Relaxed crystal structures

LuScAu2 (Fm-3m), relaxed in PBE:
{"group": "Fm-3m", "cell": {"a": 6.949}, "sites": [["Sc", "4a", 0, 0, 0], ["Au", "8c", 0.25, 0.25, 0.25], ["Lu", "4b", 0.5, 0.5, 0.5]]}

TmLuAu2 (Fm-3m), relaxed in PBE:
{"group": "Fm-3m", "cell": {"a": 7.087}, "sites": [["Tm", "4a", 0, 0, 0], ["Au", "8c", 0.25, 0.25, 0.25], ["Lu", "4b", 0.5, 0.5, 0.5]]}

ErTmAu2 (Fm-3m), relaxed in PBE:
{"group": "Fm-3m", "cell": {"a": 7.12}, "sites": [["Tm", "4a", 0, 0, 0], ["Au", "8c", 0.25, 0.25, 0.25], ["Er", "4b", 0.5, 0.5, 0.5]]}

LiTmAu2 (Fm-3m), relaxed in PBE:
{"group": "Fm-3m", "cell": {"a": 6.795}, "sites": [["Tm", "4a", 0, 0, 0], ["Au", "8c", 0.25, 0.25, 0.25], ["Li", "4b", 0.5, 0.5, 0.5]]}

YbLuAu2 (Fm-3m), relaxed in PBE:
{"group": "Fm-3m", "cell": {"a": 7.126}, "sites": [["Yb", "4a", 0, 0, 0], ["Au", "8c", 0.25, 0.25, 0.25], ["Lu", "4b", 0.5, 0.5, 0.5]]}
